Relaxed structures from a DFT study of Zr on Fe's site in Fe (Im-3m)

They can include metastable forms and reference structures, such as a clean host or a free molecule. Learned potentials proposed many of the starting structures, and made any amorphous part.

A periodic cell (Fe127Zr, net moment 282.5 μB), relaxed in RPBE:
128
Lattice="0 11.4422 0 11.4422 0 0 0 0 -11.4422" pbc="T T T"
Fe 1.489 1.489 -10.072
Fe 9.954 1.489 -10.072
Fe 1.489 9.954 -10.072
Fe 9.954 9.954 -10.072
Fe 4.301 1.437 -10.02
Fe 7.142 1.437 -10.02
Fe 1.437 4.301 -10.02
Fe 4.298 4.297 -10.017
Fe 7.146 4.297 -10.017
Fe 10.006 4.301 -10.02
Fe 1.437 7.142 -10.02
Fe 4.298 7.145 -10.017
Fe 7.146 7.145 -10.017
Fe 10.006 7.142 -10.02
Fe 4.301 10.006 -10.02
Fe 7.142 10.006 -10.02
Zr 0.001 0 -8.583
Fe 2.895 0 -8.584
Fe 5.722 0 -8.584
Fe 8.548 0 -8.584
Fe 0.001 2.895 -8.583
Fe 2.875 2.875 -8.584
Fe 5.722 2.867 -8.584
Fe 8.568 2.875 -8.584
Fe 0.001 5.721 -8.584
Fe 2.867 5.721 -8.584
Fe 5.722 5.721 -8.584
Fe 8.576 5.721 -8.584
Fe 0.001 8.548 -8.583
Fe 2.875 8.568 -8.583
Fe 5.722 8.576 -8.584
Fe 8.568 8.568 -8.584
Fe 4.298 4.297 -7.15
Fe 7.146 4.297 -7.15
Fe 4.298 7.145 -7.15
Fe 7.146 7.145 -7.15
Fe 4.301 1.437 -7.147
Fe 7.142 1.437 -7.147
Fe 1.489 1.489 -7.095
Fe 9.954 1.489 -7.095
Fe 1.437 4.301 -7.147
Fe 10.006 4.301 -7.147
Fe 1.437 7.142 -7.147
Fe 10.006 7.142 -7.147
Fe 1.489 9.954 -7.095
Fe 4.301 10.006 -7.147
Fe 7.142 10.006 -7.147
Fe 9.954 9.954 -7.095
Fe 0 0 -5.689
Fe 2.875 0 -5.709
Fe 5.722 0 -5.717
Fe 8.568 0 -5.709
Fe 0.001 2.875 -5.709
Fe 2.883 2.883 -5.701
Fe 5.722 2.868 -5.716
Fe 8.56 2.883 -5.701
Fe 0.001 5.721 -5.717
Fe 2.868 5.722 -5.716
Fe 5.722 5.721 -5.721
Fe 8.575 5.721 -5.716
Fe 0.001 8.568 -5.709
Fe 2.883 8.56 -5.701
Fe 5.722 8.575 -5.716
Fe 8.56 8.56 -5.701
Fe 1.437 1.437 -4.283
Fe 4.298 1.434 -4.286
Fe 7.146 1.434 -4.286
Fe 10.006 1.437 -4.283
Fe 1.434 4.297 -4.286
Fe 4.301 4.301 -4.283
Fe 7.142 4.301 -4.283
Fe 10.01 4.297 -4.286
Fe 1.434 7.145 -4.286
Fe 4.301 7.142 -4.283
Fe 7.142 7.142 -4.283
Fe 10.01 7.145 -4.286
Fe 1.437 10.006 -4.283
Fe 4.298 10.009 -4.286
Fe 7.146 10.009 -4.286
Fe 10.006 10.006 -4.283
Fe 0.001 0 -2.862
Fe 2.867 0 -2.862
Fe 5.722 0 -2.862
Fe 8.576 0 -2.862
Fe 0.001 2.867 -2.862
Fe 2.868 2.868 -2.862
Fe 5.722 2.863 -2.862
Fe 8.575 2.868 -2.862
Fe 0.001 5.721 -2.862
Fe 2.863 5.721 -2.862
Fe 5.722 5.721 -2.862
Fe 8.581 5.721 -2.862
Fe 0.001 8.576 -2.862
Fe 2.868 8.575 -2.862
Fe 5.722 8.58 -2.862
Fe 8.575 8.575 -2.862
Fe 1.437 1.437 -1.442
Fe 4.298 1.434 -1.438
Fe 7.146 1.434 -1.438
Fe 10.006 1.437 -1.442
Fe 1.434 4.297 -1.438
Fe 4.301 4.301 -1.442
Fe 7.142 4.301 -1.442
Fe 10.01 4.297 -1.438
Fe 1.434 7.145 -1.438
Fe 4.301 7.142 -1.442
Fe 7.142 7.142 -1.442
Fe 10.01 7.145 -1.438
Fe 1.437 10.006 -1.442
Fe 4.298 10.009 -1.438
Fe 7.146 10.009 -1.438
Fe 10.006 10.006 -1.442
Fe 0.001 0 -0.036
Fe 2.875 0 -0.016
Fe 5.722 0 -0.008
Fe 8.568 0 -0.016
Fe 0.001 2.875 -0.016
Fe 2.883 2.883 -0.024
Fe 5.722 2.868 -0.009
Fe 8.56 2.883 -0.024
Fe 0.001 5.721 -0.008
Fe 2.868 5.721 -0.009
Fe 5.722 5.721 -0.004
Fe 8.575 5.721 -0.009
Fe 0.001 8.568 -0.016
Fe 2.883 8.56 -0.024
Fe 5.722 8.575 -0.009
Fe 8.56 8.56 -0.024

A periodic cell (Fe127Zr, net moment 281.6 μB), relaxed in RPBE:
128
Lattice="0 11.4422 0 11.4422 0 0 0 0 -11.4422" pbc="T T T"
Fe 1.489 1.489 -10.071
Fe 9.953 1.489 -10.071
Fe 1.489 9.953 -10.071
Fe 9.953 9.953 -10.071
Fe 4.301 1.436 -10.018
Fe 7.142 1.436 -10.018
Fe 1.436 4.301 -10.018
Fe 4.297 4.297 -10.015
Fe 7.145 4.297 -10.015
Fe 10.006 4.301 -10.018
Fe 1.436 7.142 -10.018
Fe 4.297 7.145 -10.015
Fe 7.145 7.145 -10.015
Fe 10.006 7.142 -10.018
Fe 4.301 10.006 -10.018
Fe 7.142 10.006 -10.018
Zr 0 0 -8.582
Fe 2.894 0 -8.582
Fe 5.721 0 -8.582
Fe 8.548 0 -8.582
Fe 0 2.894 -8.582
Fe 2.874 2.874 -8.582
Fe 5.721 2.867 -8.582
Fe 8.568 2.874 -8.582
Fe 0 5.721 -8.582
Fe 2.867 5.721 -8.582
Fe 5.721 5.721 -8.582
Fe 8.576 5.721 -8.582
Fe 0 8.548 -8.582
Fe 2.874 8.568 -8.582
Fe 5.721 8.576 -8.582
Fe 8.568 8.568 -8.582
Fe 4.301 1.436 -7.145
Fe 7.142 1.436 -7.145
Fe 1.489 1.489 -7.093
Fe 9.953 1.489 -7.093
Fe 1.436 4.301 -7.145
Fe 4.297 4.297 -7.149
Fe 7.145 4.297 -7.149
Fe 10.006 4.301 -7.145
Fe 1.436 7.142 -7.145
Fe 4.297 7.145 -7.149
Fe 7.145 7.145 -7.149
Fe 10.006 7.142 -7.145
Fe 1.489 9.953 -7.093
Fe 4.301 10.006 -7.145
Fe 7.142 10.006 -7.145
Fe 9.953 9.953 -7.093
Fe 0 0 -5.688
Fe 2.874 0 -5.707
Fe 5.721 0 -5.715
Fe 8.568 0 -5.707
Fe 0 2.874 -5.707
Fe 2.882 2.882 -5.7
Fe 5.721 2.867 -5.714
Fe 8.56 2.882 -5.7
Fe 0 5.721 -5.715
Fe 2.867 5.721 -5.714
Fe 5.721 5.721 -5.72
Fe 8.575 5.721 -5.714
Fe 0 8.568 -5.707
Fe 2.882 8.56 -5.7
Fe 5.721 8.575 -5.714
Fe 8.56 8.56 -5.7
Fe 1.436 1.436 -4.281
Fe 4.297 1.433 -4.285
Fe 7.145 1.433 -4.285
Fe 10.006 1.436 -4.281
Fe 1.433 4.297 -4.285
Fe 4.301 4.301 -4.281
Fe 7.141 4.301 -4.281
Fe 10.009 4.297 -4.285
Fe 1.433 7.145 -4.285
Fe 4.301 7.141 -4.281
Fe 7.141 7.141 -4.281
Fe 10.009 7.145 -4.285
Fe 1.436 10.006 -4.281
Fe 4.297 10.009 -4.285
Fe 7.145 10.009 -4.285
Fe 10.006 10.006 -4.281
Fe 0 0 -2.861
Fe 2.867 0 -2.861
Fe 5.721 0 -2.861
Fe 8.576 0 -2.861
Fe 0 2.867 -2.861
Fe 2.867 2.867 -2.861
Fe 5.721 2.862 -2.861
Fe 8.575 2.867 -2.861
Fe 0 5.721 -2.861
Fe 2.862 5.721 -2.861
Fe 5.721 5.721 -2.861
Fe 8.58 5.721 -2.861
Fe 0 8.576 -2.861
Fe 2.867 8.575 -2.861
Fe 5.721 8.58 -2.861
Fe 8.575 8.575 -2.861
Fe 1.436 1.436 -1.44
Fe 4.297 1.433 -1.437
Fe 7.145 1.433 -1.437
Fe 10.006 1.436 -1.44
Fe 1.433 4.297 -1.437
Fe 4.301 4.301 -1.44
Fe 7.141 4.301 -1.44
Fe 10.009 4.297 -1.437
Fe 1.433 7.145 -1.437
Fe 4.301 7.141 -1.44
Fe 7.141 7.141 -1.44
Fe 10.009 7.145 -1.437
Fe 1.436 10.006 -1.44
Fe 4.297 10.009 -1.437
Fe 7.145 10.009 -1.437
Fe 10.006 10.006 -1.44
Fe 0 0 -0.034
Fe 2.874 0 -0.014
Fe 5.721 0 -0.006
Fe 8.568 0 -0.014
Fe 0 2.874 -0.014
Fe 2.882 2.882 -0.022
Fe 5.721 2.867 -0.007
Fe 8.56 2.882 -0.022
Fe 0 5.721 -0.006
Fe 2.867 5.721 -0.007
Fe 5.721 5.721 -0.001
Fe 8.575 5.721 -0.007
Fe 0 8.568 -0.014
Fe 2.882 8.56 -0.022
Fe 5.721 8.575 -0.007
Fe 8.56 8.56 -0.022

A periodic cell (Fe127Zr, net moment 264.5 μB), relaxed in PBEsol:
128
Lattice="0 11.1466 0 11.1466 0 0 0 0 -11.1466" pbc="T T T"
Fe 1.449 1.449 -9.809
Fe 4.189 1.399 -9.759
Fe 6.958 1.399 -9.759
Fe 9.697 1.449 -9.809
Fe 1.399 4.189 -9.759
Fe 4.185 4.185 -9.756
Fe 6.961 4.185 -9.756
Fe 9.748 4.189 -9.759
Fe 1.399 6.958 -9.759
Fe 4.185 6.961 -9.756
Fe 6.961 6.961 -9.756
Fe 9.748 6.958 -9.759
Fe 1.449 9.697 -9.809
Fe 4.189 9.748 -9.759
Fe 6.958 9.748 -9.759
Fe 9.697 9.697 -9.809
Zr 0 0 -8.36
Fe 2.825 0 -8.36
Fe 5.573 0 -8.36
Fe 8.322 0 -8.36
Fe 0 2.825 -8.36
Fe 2.8 2.8 -8.36
Fe 5.573 2.791 -8.36
Fe 8.347 2.8 -8.36
Fe 0 5.573 -8.36
Fe 2.791 5.573 -8.36
Fe 5.573 5.573 -8.36
Fe 8.356 5.573 -8.36
Fe 0 8.322 -8.36
Fe 2.8 8.347 -8.36
Fe 8.347 8.347 -8.36
Fe 5.573 8.356 -8.36
Fe 4.189 1.399 -6.961
Fe 6.958 1.399 -6.961
Fe 1.399 4.189 -6.961
Fe 4.185 4.185 -6.964
Fe 6.961 4.185 -6.964
Fe 9.748 4.189 -6.961
Fe 1.399 6.958 -6.961
Fe 4.185 6.961 -6.964
Fe 6.961 6.961 -6.964
Fe 9.748 6.958 -6.961
Fe 4.189 9.748 -6.961
Fe 6.958 9.748 -6.961
Fe 1.449 1.449 -6.911
Fe 9.697 1.449 -6.911
Fe 1.449 9.697 -6.911
Fe 9.697 9.697 -6.911
Fe 2.8 0 -5.56
Fe 5.573 0 -5.569
Fe 8.347 0 -5.56
Fe 0 2.8 -5.56
Fe 2.806 2.806 -5.554
Fe 5.573 2.792 -5.568
Fe 8.34 2.806 -5.554
Fe 0 5.573 -5.569
Fe 2.792 5.573 -5.568
Fe 5.573 5.573 -5.571
Fe 8.354 5.573 -5.568
Fe 0 8.347 -5.56
Fe 2.806 8.34 -5.554
Fe 8.34 8.34 -5.554
Fe 5.573 8.354 -5.568
Fe 0 0 -5.535
Fe 1.399 1.399 -4.171
Fe 4.185 1.396 -4.175
Fe 6.961 1.396 -4.175
Fe 9.748 1.399 -4.171
Fe 1.396 4.185 -4.175
Fe 4.188 4.188 -4.172
Fe 6.958 4.188 -4.172
Fe 9.751 4.185 -4.175
Fe 1.396 6.961 -4.175
Fe 4.188 6.958 -4.172
Fe 6.958 6.958 -4.172
Fe 9.751 6.961 -4.175
Fe 1.399 9.748 -4.171
Fe 9.748 9.748 -4.171
Fe 4.185 9.751 -4.175
Fe 6.961 9.751 -4.175
Fe 0 0 -2.787
Fe 2.791 0 -2.787
Fe 5.573 0 -2.787
Fe 8.356 0 -2.787
Fe 0 2.791 -2.787
Fe 2.792 2.792 -2.787
Fe 5.573 2.789 -2.787
Fe 8.354 2.792 -2.787
Fe 0 5.573 -2.787
Fe 2.789 5.573 -2.787
Fe 5.573 5.573 -2.787
Fe 8.358 5.573 -2.787
Fe 0 8.356 -2.787
Fe 2.792 8.354 -2.787
Fe 5.573 8.358 -2.787
Fe 8.354 8.354 -2.787
Fe 1.399 1.399 -1.402
Fe 4.185 1.396 -1.398
Fe 6.961 1.396 -1.398
Fe 9.748 1.399 -1.402
Fe 1.396 4.185 -1.398
Fe 4.188 4.188 -1.402
Fe 6.958 4.188 -1.402
Fe 9.751 4.185 -1.398
Fe 1.396 6.961 -1.398
Fe 4.188 6.958 -1.402
Fe 6.958 6.958 -1.402
Fe 9.751 6.961 -1.398
Fe 1.399 9.748 -1.402
Fe 9.748 9.748 -1.402
Fe 4.185 9.751 -1.398
Fe 6.961 9.751 -1.398
Fe 0 0 -0.038
Fe 2.8 0 -0.013
Fe 5.573 0 -0.004
Fe 8.347 0 -0.013
Fe 0 2.8 -0.013
Fe 2.806 2.806 -0.02
Fe 5.573 2.792 -0.006
Fe 8.34 2.806 -0.02
Fe 0 5.573 -0.004
Fe 2.792 5.573 -0.006
Fe 5.573 5.573 -0.002
Fe 8.354 5.573 -0.006
Fe 0 8.347 -0.013
Fe 2.806 8.34 -0.02
Fe 8.34 8.34 -0.02
Fe 5.573 8.354 -0.006
